Relaxed point defects in NdTbCs2Te4 (Pmma)

Each is one defect in a periodic cell, named by the atoms that it adds and removes. Nearby atoms may have rearranged, and its site needn't be the most stable one. Unless it was free, the lattice is the bulk crystal's, which may come from another functional.

Cs in place of one Nd atom (Cs17Nd7Tb8Te32, charge -1, atomic moments summing to 0.6 μB), loosely relaxed in r2SCAN:
64
Lattice="0 9.2055 -7.9725 0 -9.2055 -7.9725 -17.853 0 0" pbc="T T T"
Cs -13.443 0 -13.289
Te -7.214 0 -13.229
Te -1.816 -0.001 -12.915
Tb -8.941 -2.296 -11.961
Tb -8.942 2.296 -11.961
Tb -0.004 -2.292 -11.92
Tb -0.004 2.29 -11.919
Te -16.139 -4.627 -10.67
Te -10.625 -4.623 -10.67
Cs -4.519 -4.444 -10.709
Te -10.653 0 -10.675
Cs -4.519 4.443 -10.708
Te -16.139 4.626 -10.67
Te -10.625 4.623 -10.67
Te -16.119 -0.002 -10.649
Cs -4.528 0 -10.464
Te -1.864 -6.625 -9.56
Te -1.865 6.624 -9.56
Te -7.168 -6.91 -9.356
Te -7.168 6.91 -9.356
Cs -13.451 -6.946 -9.269
Cs -13.395 -2.336 -9.329
Te -7.225 -2.308 -9.333
Te -1.733 -2.293 -9.296
Cs -13.395 2.335 -9.329
Te -7.226 2.308 -9.333
Te -1.733 2.293 -9.296
Cs -13.451 6.946 -9.269
Nd -8.924 -4.632 -7.974
Nd 0.001 -4.631 -7.973
Nd -8.925 0 -7.973
Nd 0.002 0 -7.973
Nd -8.925 4.632 -7.973
Nd 0.002 4.631 -7.973
Cs -4.399 -6.946 -6.676
Te -16.116 2.294 -6.651
Cs -4.399 6.946 -6.676
Te -10.68 -6.909 -6.592
Te -16.116 -2.294 -6.65
Te -10.624 -2.308 -6.613
Cs -4.455 -2.336 -6.616
Te -10.625 2.308 -6.613
Cs -4.455 2.336 -6.616
Te -10.68 6.909 -6.592
Te -15.985 -6.624 -6.386
Te -15.985 6.623 -6.385
Cs -13.321 0 -5.483
Te -7.225 -4.623 -5.276
Te -1.708 -4.628 -5.275
Te -7.197 0 -5.269
Te -1.729 0 -5.296
Te -7.225 4.623 -5.276
Te -1.709 4.626 -5.275
Cs -13.33 -4.443 -5.238
Cs -13.33 4.443 -5.238
Tb -17.845 -2.292 -4.025
Tb -8.908 -2.296 -3.985
Tb -17.845 2.291 -4.026
Tb -8.908 2.296 -3.986
Te -16.033 0 -3.03
Te -10.636 0 -2.717
Cs -4.406 0 -2.657
Cs -17.851 -0.001 0
Nd -8.924 0 -0.001

Cs in place of one Tb atom (Cs17Nd8Tb7Te32, charge -2), relaxed in r2SCAN:
64
Lattice="0 9.2055 -7.9725 0 -9.2055 -7.9725 -17.853 0 0" pbc="T T T"
Te -1.883 -0.34 -13.464
Cs -13.476 0.042 -13.24
Te -7.197 0.008 -13.245
Tb -17.85 -2.301 -11.96
Tb -8.924 -2.268 -11.96
Tb -8.924 2.305 -11.96
Cs 0.002 2.302 -11.972
Te -16.155 -4.621 -10.73
Te -10.603 -4.591 -10.701
Te -10.651 0.009 -10.677
Cs -4.375 0.041 -10.681
Te -10.657 4.599 -10.677
Cs -4.375 4.565 -10.679
Cs -4.428 -4.564 -10.615
Te -15.969 -0.331 -10.461
Te -15.968 4.936 -10.464
Cs -13.344 -6.903 -9.52
Te -7.164 -6.901 -9.355
Te -1.751 -6.901 -9.361
Te -7.2 -2.28 -9.363
Te -1.734 -2.274 -9.379
Te -7.199 6.887 -9.362
Te -1.735 6.877 -9.378
Cs -13.492 2.303 -9.328
Te -7.185 2.303 -9.336
Cs -13.366 -2.497 -9.202
Cs -13.365 7.104 -9.203
Te -1.927 2.303 -8.937
Nd -8.907 -9.196 -7.97
Nd -17.846 -4.598 -7.985
Nd -8.907 -4.608 -7.971
Nd -8.944 0.009 -7.978
Nd -0.005 -0.002 -7.959
Nd -8.942 4.598 -7.976
Nd -0.003 4.608 -7.961
Te -15.931 -6.903 -6.994
Cs -4.486 -2.095 -6.748
Cs -4.486 6.702 -6.749
Te -10.666 -6.902 -6.609
Cs -4.359 -6.902 -6.622
Te -16.115 -2.326 -6.572
Te -10.652 -2.319 -6.586
Te -16.098 2.303 -6.587
Te -10.684 2.304 -6.592
Te -16.114 6.932 -6.571
Te -10.65 6.925 -6.584
Cs -4.514 2.303 -6.414
Te -1.885 -4.264 -5.488
Cs -13.475 -4.642 -5.267
Te -7.191 -4.605 -5.272
Cs -13.42 -0.036 -5.332
Te -7.251 -0.005 -5.254
Cs -13.421 4.642 -5.332
Te -1.697 0.024 -5.215
Te -7.248 4.614 -5.246
Te -1.693 4.584 -5.216
Tb -17.85 -2.298 -3.987
Tb -8.925 -2.33 -3.988
Tb -17.85 2.303 -3.987
Tb -8.925 2.303 -3.986
Te -16.15 0.023 -2.759
Te -10.601 -0.006 -2.72
Cs -4.429 -0.036 -2.642
Nd -17.846 -0.001 -0.016

Cs in place of one Tb atom (Cs17Nd8Tb7Te32, charge -1, atomic moments summing to 0.6 μB), loosely relaxed in r2SCAN:
64
Lattice="0 9.2055 -7.9725 0 -9.2055 -7.9725 -17.853 0 0" pbc="T T T"
Te -1.851 -0.346 -13.45
Cs -13.44 0.037 -13.248
Te -7.198 0.01 -13.245
Tb -17.85 -2.317 -11.96
Tb -8.925 -2.267 -11.96
Tb -8.924 2.306 -11.96
Cs -0.004 2.302 -11.96
Te -16.143 -4.632 -10.73
Te -10.596 -4.592 -10.7
Te -10.65 0.012 -10.676
Cs -4.41 0.037 -10.673
Te -10.657 4.598 -10.676
Cs -4.411 4.568 -10.671
Cs -4.457 -4.57 -10.617
Te -16.001 -0.341 -10.471
Te -15.999 4.947 -10.474
Cs -13.308 -6.902 -9.514
Te -7.168 -6.903 -9.354
Te -1.752 -6.902 -9.363
Te -7.202 -2.279 -9.363
Te -1.74 -2.288 -9.364
Te -7.202 6.886 -9.363
Te -1.738 6.894 -9.363
Cs -13.461 2.303 -9.323
Te -7.188 2.303 -9.334
Cs -13.31 -2.497 -9.211
Cs -13.311 7.103 -9.212
Te -1.926 2.305 -8.943
Nd -8.906 -9.197 -7.97
Nd -17.836 -4.608 -8.007
Nd -8.906 -4.608 -7.971
Nd -8.944 0.008 -7.977
Nd -8.943 4.599 -7.977
Nd -0.017 0.01 -7.938
Nd -0.014 4.597 -7.939
Te -15.926 -6.901 -7
Cs -4.539 -2.098 -6.738
Cs -4.54 6.705 -6.738
Te -10.663 -6.902 -6.612
Cs -4.39 -6.902 -6.626
Te -16.113 -2.31 -6.584
Te -10.649 -2.321 -6.586
Te -16.096 2.303 -6.585
Te -10.681 2.304 -6.595
Te -16.11 6.915 -6.584
Te -10.648 6.927 -6.585
Cs -4.543 2.303 -6.43
Te -1.854 -4.256 -5.474
Cs -13.44 -4.638 -5.276
Te -7.189 -4.607 -5.273
Cs -13.392 -0.03 -5.33
Te -7.257 -0.007 -5.253
Cs -13.393 4.635 -5.33
Te -1.712 0.031 -5.217
Te -7.255 4.614 -5.247
Te -1.705 4.575 -5.216
Tb -8.925 -2.333 -3.988
Tb 0.001 -2.281 -3.987
Tb -17.851 2.301 -3.988
Tb -8.926 2.303 -3.987
Te -16.137 0.031 -2.758
Te -10.595 -0.007 -2.722
Cs -4.458 -0.03 -2.644
Nd -17.833 0.009 -0.036

Nd in place of one Te atom (Cs16Nd9Tb8Te31, charge +1, atomic moments summing to 1.9 μB), loosely relaxed in r2SCAN:
64
Lattice="0 9.2055 -7.9725 0 -9.2055 -7.9725 -17.853 0 0" pbc="T T T"
Nd -0.071 0 -15.849
Cs -13.142 -0.001 -13.348
Te -7.179 0 -13.222
Te -1.705 0.004 -13.161
Tb -0.268 -2.888 -12.142
Tb -0.274 2.883 -12.146
Tb -8.896 -2.309 -11.959
Tb -8.896 2.31 -11.959
Nd -16.936 -0.001 -11.357
Te -16.11 -4.701 -10.701
Te -10.633 -4.59 -10.661
Te -10.614 0 -10.68
Te -10.633 4.591 -10.661
Te -16.116 4.697 -10.704
Cs -4.464 -4.551 -10.6
Cs -4.467 0 -10.636
Cs -4.463 4.552 -10.599
Te -7.163 -6.874 -9.358
Te -7.192 -2.277 -9.357
Te -1.444 -2.126 -9.448
Te -1.445 2.126 -9.447
Te -7.192 2.276 -9.357
Te -7.162 6.875 -9.358
Cs -13.347 -6.908 -9.254
Te -1.717 -6.871 -9.31
Cs -13.379 -2.267 -9.325
Cs -13.379 2.267 -9.325
Cs -13.348 6.907 -9.254
Te -1.716 6.872 -9.31
Nd -17.784 -4.574 -8.002
Nd -8.904 -4.584 -7.968
Nd -8.957 0 -7.96
Nd -17.785 4.573 -8.003
Nd -8.903 4.585 -7.968
Nd -17.724 0 -7.647
Cs -4.545 -2.166 -6.743
Cs -4.545 2.167 -6.742
Te -10.595 -6.909 -6.6
Cs -4.507 -6.875 -6.641
Te -10.675 -2.307 -6.594
Te -10.674 2.309 -6.595
Te -10.595 6.909 -6.6
Cs -4.507 6.878 -6.64
Te -16.034 -2.351 -6.513
Te -16.035 2.352 -6.513
Te -16.16 -6.953 -6.415
Te -16.16 6.952 -6.414
Te -1.89 -4.243 -5.473
Te -1.889 4.244 -5.472
Cs -13.315 -4.627 -5.278
Te -7.183 -4.572 -5.261
Te -7.232 0 -5.258
Cs -13.313 4.628 -5.279
Te -7.184 4.573 -5.26
Cs -13.336 0 -5.226
Te -1.753 0.001 -5.177
Tb -8.928 -2.308 -3.978
Tb -8.928 2.309 -3.978
Tb -17.836 -2.201 -3.907
Tb -17.836 2.201 -3.906
Te -10.611 0 -2.668
Te -16.121 0 -2.609
Cs -4.468 0 -2.646
Nd -8.853 0 -0.004

Nd in place of one Te atom (Cs16Nd9Tb8Te31, charge +3, atomic moments summing to 1.2 μB), relaxed in r2SCAN:
64
Lattice="0 9.2055 -7.9725 0 -9.2055 -7.9725 -17.853 0 0" pbc="T T T"
Nd -8.85 0.003 -15.939
Cs -13.104 0.003 -13.339
Te -1.917 0.331 -13.325
Te -7.181 0.016 -13.218
Tb -0.329 2.929 -12.203
Tb -0.096 -3.21 -12.078
Tb -8.899 -2.303 -11.973
Tb -8.899 2.315 -11.96
Nd -17.244 -0.129 -11.709
Te -10.631 -4.59 -10.667
Te -10.632 0.001 -10.674
Te -10.624 4.598 -10.654
Te -16.114 4.666 -10.699
Te -15.956 -4.844 -10.606
Cs -4.515 -4.543 -10.64
Cs -4.52 -0.002 -10.634
Cs -4.511 4.551 -10.635
Te -1.263 -2.064 -9.564
Te -1.357 2.047 -9.491
Te -7.197 -6.86 -9.369
Te -7.212 -2.281 -9.362
Te -7.204 2.28 -9.361
Te -1.693 -6.788 -9.338
Cs -13.201 -2.351 -9.262
Cs -13.225 2.343 -9.284
Te -1.71 6.849 -9.297
Cs -13.269 6.892 -9.251
Te -7.16 6.877 -9.339
Cs -13.221 -6.982 -9.211
Nd -0.128 -9.161 -7.966
Nd -17.718 -4.557 -7.985
Nd -8.918 -4.579 -7.964
Nd -17.787 4.533 -8.031
Nd -8.894 4.593 -7.965
Nd -8.948 0.004 -7.95
Nd -0.022 0.004 -7.48
Cs -4.616 -6.738 -6.713
Cs -4.672 -2.158 -6.705
Cs -4.656 2.18 -6.713
Te -10.593 -6.901 -6.59
Te -10.658 -2.298 -6.575
Te -10.659 2.314 -6.594
Te -10.6 6.91 -6.61
Cs -4.536 6.891 -6.614
Te -16.015 -2.277 -6.54
Te -16.033 2.302 -6.545
Te -16.163 -7.022 -6.355
Te -16.227 7.052 -6.322
Te -1.859 -4.153 -5.517
Te -1.864 4.165 -5.488
Cs -13.273 -4.619 -5.294
Cs -13.258 4.628 -5.316
Te -7.198 4.587 -5.257
Te -7.218 -4.559 -5.247
Cs -13.278 0.016 -5.211
Te -7.25 0.008 -5.231
Te -1.794 -0.015 -5.081
Tb -8.927 -2.3 -3.954
Tb -8.938 2.313 -3.975
Tb -17.799 -2.231 -3.87
Tb -17.784 2.138 -3.875
Te -10.6 -0.006 -2.657
Te -16.095 -0.029 -2.566
Cs -4.553 0.017 -2.564

Nd in place of one Te atom (Cs16Nd9Tb8Te31, charge +5), loosely relaxed in r2SCAN:
64
Lattice="0 9.2055 -7.9725 0 -9.2055 -7.9725 -17.853 0 0" pbc="T T T"
Nd -8.851 0.002 -15.933
Te -2.134 0.162 -13.49
Cs -13.116 -0.002 -13.333
Te -7.176 0.008 -13.222
Tb -0.177 3.369 -12.099
Tb -0.064 -3.478 -12.048
Tb -8.895 -2.29 -11.956
Nd -17.59 -0.017 -11.961
Tb -8.896 2.296 -11.949
Te -10.617 -4.58 -10.667
Cs -4.552 -4.555 -10.652
Te -10.622 0 -10.664
Te -10.614 4.587 -10.661
Cs -4.553 4.559 -10.651
Te -15.905 -4.951 -10.567
Cs -4.548 -0.001 -10.597
Te -15.987 4.855 -10.613
Te -1.099 -2.026 -9.698
Te -1.149 2.003 -9.662
Te -7.203 -6.871 -9.367
Te -7.2 -2.278 -9.357
Te -7.199 2.278 -9.354
Te -7.185 6.877 -9.351
Te -1.691 -6.755 -9.343
Cs -13.201 -2.34 -9.257
Cs -13.204 2.337 -9.264
Te -1.703 6.777 -9.323
Cs -13.124 -6.987 -9.193
Cs -13.149 6.945 -9.217
Nd -17.709 -4.556 -7.993
Nd -8.912 -4.58 -7.965
Nd -17.752 4.531 -8.004
Nd -8.903 4.587 -7.963
Nd -8.944 0.001 -7.944
Nd -17.77 -0.003 -7.515
Cs -4.688 -6.684 -6.734
Cs -4.768 -2.14 -6.673
Cs -4.746 2.159 -6.675
Cs -4.63 6.766 -6.678
Te -10.585 -6.904 -6.576
Te -10.648 -2.302 -6.567
Te -10.648 2.307 -6.576
Te -10.591 6.909 -6.587
Te -16.006 -2.309 -6.512
Te -16.011 2.316 -6.514
Te -16.278 -7.092 -6.182
Te -16.32 7.095 -6.171
Te -1.875 -4.073 -5.558
Te -1.867 4.073 -5.524
Cs -13.226 -4.647 -5.298
Cs -13.221 4.648 -5.307
Te -7.251 -4.569 -5.233
Cs -13.235 0.007 -5.207
Te -7.292 0.002 -5.201
Te -1.768 -0.007 -5.156
Te -7.238 4.585 -5.239
Tb -8.948 2.317 -3.96
Tb -8.944 -2.308 -3.948
Tb -17.768 -2.096 -3.865
Tb -17.758 2.053 -3.866
Te -10.589 -0.002 -2.666
Cs -4.574 0.008 -2.563
Te -16.046 -0.02 -2.493
Nd -0.204 0.014 -0.064

Nd in place of one Te atom (Cs16Nd9Tb8Te31, charge -1, atomic moments summing to 0.9 μB), relaxed in r2SCAN:
64
Lattice="0 9.2055 -7.9725 0 -9.2055 -7.9725 -17.853 0 0" pbc="T T T"
Nd -17.819 -0.001 -15.902
Cs -13.052 0 -13.426
Te -7.193 0 -13.225
Te -1.486 0.001 -13.02
Nd -16.184 0 -12.093
Tb -8.898 -2.306 -11.958
Tb -8.898 2.306 -11.957
Tb -0.275 -2.727 -11.887
Tb -0.277 2.728 -11.887
Te -10.628 -4.597 -10.673
Te -10.628 0 -10.684
Te -10.628 4.597 -10.673
Te -16.133 -4.668 -10.623
Cs -4.471 -4.634 -10.602
Cs -4.437 -0.001 -10.616
Cs -4.472 4.635 -10.603
Te -16.135 4.669 -10.624
Te -7.169 -2.281 -9.362
Te -7.169 2.28 -9.362
Cs -13.378 -6.892 -9.261
Te -7.16 -6.903 -9.34
Te -1.751 -6.946 -9.32
Cs -13.374 -2.317 -9.285
Te -1.795 -2.348 -9.26
Cs -13.374 2.316 -9.286
Te -1.795 2.349 -9.26
Cs -13.378 6.891 -9.261
Te -7.16 6.902 -9.34
Te -1.751 6.946 -9.32
Nd -8.888 -4.578 -7.976
Nd -17.831 0 -8.023
Nd -8.943 0 -7.973
Nd -8.888 4.578 -7.976
Nd -0.019 -4.655 -7.917
Nd -0.019 4.656 -7.915
Cs -4.525 -2.217 -6.657
Cs -4.525 2.219 -6.655
Te -10.61 -6.872 -6.62
Cs -4.431 -6.933 -6.601
Te -16.112 -2.297 -6.61
Te -10.665 -2.312 -6.593
Te -16.112 2.298 -6.609
Te -10.665 2.311 -6.593
Te -10.611 6.872 -6.62
Cs -4.43 6.934 -6.601
Te -16.151 -6.907 -6.419
Te -16.152 6.907 -6.419
Cs -13.388 -4.596 -5.267
Te -7.192 -4.594 -5.257
Te -1.864 -4.385 -5.334
Cs -13.392 0 -5.307
Te -7.255 0 -5.252
Te -1.693 0 -5.326
Te -1.864 4.386 -5.332
Cs -13.388 4.596 -5.266
Te -7.192 4.594 -5.257
Tb -8.922 -2.309 -3.977
Tb -17.849 -2.225 -3.965
Tb -17.849 2.228 -3.965
Tb -8.922 2.308 -3.978
Te -16.093 0.001 -2.657
Te -10.637 0 -2.691
Cs -4.44 0 -2.702
Nd -8.879 0 -0.006

Nd in place of one Te atom (Cs16Nd9Tb8Te31, charge -3), loosely relaxed in r2SCAN:
64
Lattice="0 9.2055 -7.9725 0 -9.2055 -7.9725 -17.853 0 0" pbc="T T T"
Cs -13.374 -0.15 -13.204
Te -1.806 -0.058 -13.188
Te -7.208 0.001 -13.235
Tb -0.078 2.3 -12.088
Tb -8.909 -2.298 -11.96
Tb -8.933 2.302 -11.97
Tb -0.025 -2.317 -11.946
Te -16.161 -4.624 -10.708
Te -10.629 -4.586 -10.702
Cs -4.416 -4.58 -10.653
Te -16.156 -0.015 -10.706
Te -10.63 -0.007 -10.664
Te -16.156 4.618 -10.703
Te -10.635 4.609 -10.664
Cs -4.389 -0.038 -10.585
Cs -4.387 4.638 -10.582
Cs -13.397 -6.906 -9.514
Te -7.19 -6.906 -9.355
Te -1.84 -6.905 -9.414
Cs -13.489 2.3 -9.382
Te -7.168 2.3 -9.356
Cs -13.512 -2.377 -9.266
Te -1.693 -2.406 -9.299
Te -7.189 -2.311 -9.34
Te -1.74 2.299 -9.348
Te -7.186 6.909 -9.34
Cs -13.512 6.98 -9.266
Te -1.69 7.006 -9.296
Nd -8.941 -9.192 -7.969
Nd -8.941 -4.62 -7.969
Nd -17.847 -0.056 -8.013
Nd -8.915 0.008 -7.979
Nd -8.915 4.592 -7.979
Nd -17.848 4.657 -8.012
Nd -17.785 -8.934 -7.839
Nd -17.786 -4.874 -7.843
Cs -4.386 -2.306 -6.656
Cs -4.387 6.907 -6.656
Nd -15.821 -6.914 -6.644
Te -10.698 -6.905 -6.593
Cs -4.381 -6.906 -6.631
Te -16.143 -2.316 -6.566
Te -10.644 -2.285 -6.604
Te -16.142 2.3 -6.635
Te -10.677 2.301 -6.606
Cs -4.4 2.3 -6.637
Te -16.143 6.916 -6.566
Te -10.645 6.884 -6.608
Te -7.201 -4.608 -5.261
Cs -13.467 0.007 -5.336
Te -7.204 0 -5.269
Te -1.717 0.009 -5.291
Cs -13.467 4.593 -5.336
Te -7.198 4.599 -5.268
Te -1.723 4.592 -5.291
Cs -13.379 -4.46 -5.234
Te -1.801 -4.544 -5.217
Tb -8.909 -2.31 -3.986
Tb -0.022 -2.286 -3.97
Tb -8.925 2.3 -3.995
Tb -0.006 2.301 -3.953
Te -16.162 0.023 -2.733
Te -10.627 -0.019 -2.727
Cs -4.415 -0.024 -2.68

Nd in place of one Te atom (Cs16Nd9Tb8Te31, charge +2, atomic moments summing to 1.5 μB), relaxed in r2SCAN:
64
Lattice="0 9.2055 -7.9725 0 -9.2055 -7.9725 -17.853 0 0" pbc="T T T"
Nd -0.108 0.024 -15.9
Cs -13.126 -0.001 -13.3
Te -7.182 0.006 -13.217
Te -1.82 0.153 -13.242
Tb -0.17 -3.058 -12.076
Tb -0.303 2.922 -12.144
Tb -8.903 -2.306 -11.967
Tb -8.903 2.31 -11.962
Nd -17.04 -0.061 -11.591
Te -10.634 -4.591 -10.661
Te -10.64 0 -10.679
Te -10.633 4.593 -10.655
Te -16.129 4.7 -10.686
Te -16.052 -4.796 -10.632
Cs -4.49 -4.546 -10.62
Cs -4.492 0 -10.613
Cs -4.486 4.552 -10.616
Te -1.391 -2.116 -9.504
Te -1.439 2.13 -9.455
Te -7.172 -6.88 -9.36
Te -7.202 -2.281 -9.364
Te -7.2 2.281 -9.362
Te -1.708 -6.833 -9.323
Cs -13.32 -2.304 -9.281
Cs -13.327 2.299 -9.29
Te -7.157 6.884 -9.346
Te -1.71 6.865 -9.303
Cs -13.273 -6.95 -9.216
Cs -13.306 6.903 -9.238
Nd -8.86 -9.205 -7.971
Nd -17.771 -4.555 -7.991
Nd -8.907 -4.589 -7.963
Nd -8.956 0.001 -7.954
Nd -17.792 4.554 -8.012
Nd -8.899 4.593 -7.962
Nd -17.665 0.003 -7.703
Cs -4.565 -6.815 -6.672
Cs -4.608 -2.143 -6.744
Cs -4.598 2.155 -6.74
Te -10.618 -6.907 -6.596
Te -10.669 -2.309 -6.579
Te -10.671 2.313 -6.587
Te -10.623 6.909 -6.604
Cs -4.519 6.892 -6.622
Te -16.012 -2.357 -6.514
Te -16.019 2.366 -6.518
Te -16.16 -7.009 -6.346
Te -16.185 7.028 -6.335
Te -1.88 -4.211 -5.486
Te -1.876 4.228 -5.471
Cs -13.279 -4.644 -5.278
Cs -13.276 4.648 -5.287
Te -7.187 4.582 -5.253
Te -7.195 -4.572 -5.248
Cs -13.301 0.005 -5.223
Te -7.249 0.002 -5.239
Te -1.713 -0.01 -5.243
Tb -8.93 -2.308 -3.961
Tb -8.934 2.312 -3.971
Tb -17.824 -2.193 -3.916
Tb -17.823 2.156 -3.922
Te -10.62 -0.003 -2.669
Te -16.119 -0.013 -2.578
Cs -4.499 0.004 -2.638

Nd in place of one Te atom (Cs16Nd9Tb8Te31, charge +4, atomic moments summing to 0.7 μB), loosely relaxed in r2SCAN:
64
Lattice="0 9.2055 -7.9725 0 -9.2055 -7.9725 -17.853 0 0" pbc="T T T"
Nd -8.845 0.002 -15.932
Te -2.14 0.048 -13.504
Cs -13.108 0.004 -13.308
Te -7.165 0.003 -13.216
Tb -0.103 3.284 -12.067
Tb -0.071 -3.317 -12.05
Tb -8.897 -2.298 -11.954
Tb -8.897 2.301 -11.953
Nd -17.62 -0.012 -11.898
Te -10.635 -4.592 -10.66
Cs -4.546 -4.532 -10.653
Te -10.639 0.001 -10.669
Cs -4.547 4.534 -10.653
Te -10.633 4.594 -10.658
Te -15.938 -4.882 -10.582
Cs -4.556 -0.001 -10.598
Te -15.961 4.854 -10.599
Te -1.217 -2.053 -9.611
Te -1.229 2.044 -9.604
Te -7.185 -6.868 -9.364
Te -7.195 -2.283 -9.355
Te -7.193 2.283 -9.354
Te -7.18 6.872 -9.359
Te -1.692 -6.781 -9.342
Cs -13.186 -2.337 -9.264
Cs -13.187 2.337 -9.266
Te -1.697 6.789 -9.339
Cs -13.148 -6.982 -9.189
Cs -13.157 6.968 -9.199
Nd -17.733 -4.566 -7.985
Nd -8.912 -4.586 -7.962
Nd -17.746 4.56 -7.99
Nd -8.907 4.587 -7.963
Nd -8.943 0.001 -7.946
Nd -17.804 -0.001 -7.529
Cs -4.666 -6.71 -6.717
Cs -4.726 -2.16 -6.698
Cs -4.721 2.166 -6.699
Cs -4.65 6.738 -6.7
Te -10.599 -6.91 -6.578
Te -10.66 -2.303 -6.576
Te -10.66 2.306 -6.577
Te -10.594 6.91 -6.583
Te -16.015 -2.302 -6.535
Te -16.018 2.304 -6.536
Te -16.253 -7.082 -6.253
Te -16.264 7.079 -6.25
Te -1.847 -4.14 -5.509
Te -1.844 4.143 -5.501
Cs -13.216 -4.645 -5.309
Cs -13.216 4.644 -5.31
Te -7.227 -4.569 -5.235
Cs -13.223 0.002 -5.206
Te -7.259 0.003 -5.216
Te -1.771 -0.003 -5.15
Te -7.224 4.576 -5.238
Tb -8.94 -2.306 -3.958
Tb -8.941 2.309 -3.961
Tb -17.776 -2.117 -3.879
Tb -17.773 2.102 -3.878
Te -10.596 0 -2.663
Cs -4.581 0.004 -2.56
Te -16.07 -0.007 -2.532
Nd -0.176 0.004 -0.045

Nd in place of one Cs atom (Cs15Nd9Tb8Te32, charge +2), relaxed in r2SCAN:
64
Lattice="0 9.2055 -7.9725 0 -9.2055 -7.9725 -17.853 0 0" pbc="T T T"
Nd -13.359 -0.003 -13.268
Te -7.358 -0.002 -13.212
Te -1.567 -0.003 -13.212
Tb -17.707 -2.296 -11.965
Tb -9.072 -2.297 -11.966
Tb -17.706 2.291 -11.965
Tb -9.071 2.294 -11.967
Te -15.775 -0.002 -10.857
Te -11.01 -0.001 -10.857
Te -16.108 -4.642 -10.678
Te -10.677 -4.639 -10.678
Te -16.109 4.637 -10.678
Te -10.68 4.636 -10.679
Cs -4.465 -4.597 -10.636
Cs -4.461 -0.002 -10.628
Cs -4.463 4.591 -10.635
Cs -13.391 -6.943 -9.458
Cs -13.39 6.938 -9.459
Te -7.328 -2.292 -9.377
Te -1.596 -2.296 -9.375
Te -7.326 2.285 -9.379
Te -1.597 2.291 -9.376
Te -7.262 -6.913 -9.299
Te -1.661 -6.914 -9.299
Te -7.262 6.911 -9.297
Te -1.661 6.909 -9.297
Cs -13.391 -2.438 -9.218
Cs -13.391 2.435 -9.217
Nd -17.764 -4.604 -7.981
Nd -9.012 -4.597 -7.986
Nd -17.764 4.597 -7.98
Nd -9.01 4.588 -7.99
Nd -17.744 9.203 -7.971
Nd -17.77 -0.001 -7.947
Nd -9.007 -0.003 -7.938
Cs -4.462 -2.364 -6.681
Cs -4.461 2.36 -6.682
Cs -4.465 -6.96 -6.614
Te -16.096 -2.308 -6.583
Te -10.688 -2.308 -6.582
Te -16.093 2.302 -6.582
Te -10.69 2.303 -6.584
Cs -4.464 6.957 -6.614
Te -15.759 -7.084 -6.51
Te -11.026 -7.081 -6.511
Te -15.762 7.073 -6.512
Te -11.027 7.082 -6.51
Te -7.312 -4.674 -5.287
Te -1.613 -4.674 -5.286
Cs -13.39 0 -5.317
Te -7.233 -0.002 -5.32
Te -1.693 -0.002 -5.324
Te -7.315 4.672 -5.287
Te -1.614 4.67 -5.285
Cs -13.388 -4.485 -5.246
Cs -13.39 4.477 -5.248
Tb -17.846 -2.304 -3.985
Tb -8.936 -2.306 -3.982
Tb -17.846 2.299 -3.986
Tb -8.937 2.301 -3.984
Te -16.146 -0.002 -2.744
Te -10.639 -0.002 -2.745
Cs -4.464 -0.002 -2.657
Nd -9.032 -0.001 -0.003

Nd in place of one Cs atom (Cs15Nd9Tb8Te32, charge +1, atomic moments summing to 0.5 μB), loosely relaxed in r2SCAN:
64
Lattice="0 9.2055 -7.9725 0 -9.2055 -7.9725 -17.853 0 0" pbc="T T T"
Nd -17.769 0.007 -15.93
Nd -9.007 0.008 -15.932
Nd -13.361 -0.149 -13.294
Te -7.317 -0.013 -13.212
Te -1.611 -0.013 -13.211
Tb -17.728 -2.298 -11.957
Tb -9.05 -2.298 -11.956
Tb -17.742 2.285 -11.971
Tb -9.037 2.285 -11.972
Te -15.895 0.016 -10.796
Te -10.886 0.018 -10.796
Te -16.131 -4.646 -10.668
Te -10.644 -4.646 -10.666
Te -16.131 4.635 -10.684
Te -10.65 4.634 -10.685
Cs -4.459 -4.592 -10.645
Cs -4.459 -0.003 -10.614
Cs -4.458 4.611 -10.631
Te -7.301 -2.317 -9.364
Te -1.628 -2.314 -9.364
Te -7.277 2.318 -9.361
Te -1.646 2.321 -9.359
Cs -13.399 6.94 -9.445
Cs -13.398 -6.961 -9.344
Te -7.233 -6.915 -9.307
Te -1.697 -6.916 -9.307
Cs -13.396 -2.381 -9.322
Te -7.238 6.919 -9.306
Te -1.688 6.918 -9.306
Cs -13.399 2.426 -9.231
Nd -17.779 -4.63 -7.953
Nd -9 -4.629 -7.95
Nd -17.777 0.004 -7.999
Nd -9.001 0.003 -7.998
Nd -17.786 4.612 -7.976
Nd -8.989 4.608 -7.982
Cs -4.459 -2.358 -6.681
Cs -4.459 2.367 -6.679
Cs -4.46 -6.96 -6.603
Te -16.111 -2.302 -6.594
Te -10.668 -2.302 -6.594
Te -16.11 2.304 -6.585
Te -10.665 2.303 -6.589
Cs -4.46 6.951 -6.608
Te -15.876 -7.038 -6.514
Te -10.905 -7.043 -6.512
Te -15.839 7.017 -6.548
Te -10.94 7.019 -6.549
Te -1.66 -4.651 -5.272
Te -7.267 -4.648 -5.27
Cs -13.399 -4.525 -5.288
Cs -13.399 -0.001 -5.333
Te -7.228 0.006 -5.331
Te -1.699 0.006 -5.33
Te -7.288 4.666 -5.283
Te -1.643 4.667 -5.283
Cs -13.4 4.527 -5.223
Tb -8.915 -2.299 -3.997
Tb -0.013 -2.3 -3.998
Tb -8.915 2.3 -3.989
Tb -0.012 2.302 -3.988
Te -16.166 0 -2.739
Te -10.616 0.001 -2.738
Cs -4.46 -0.008 -2.679
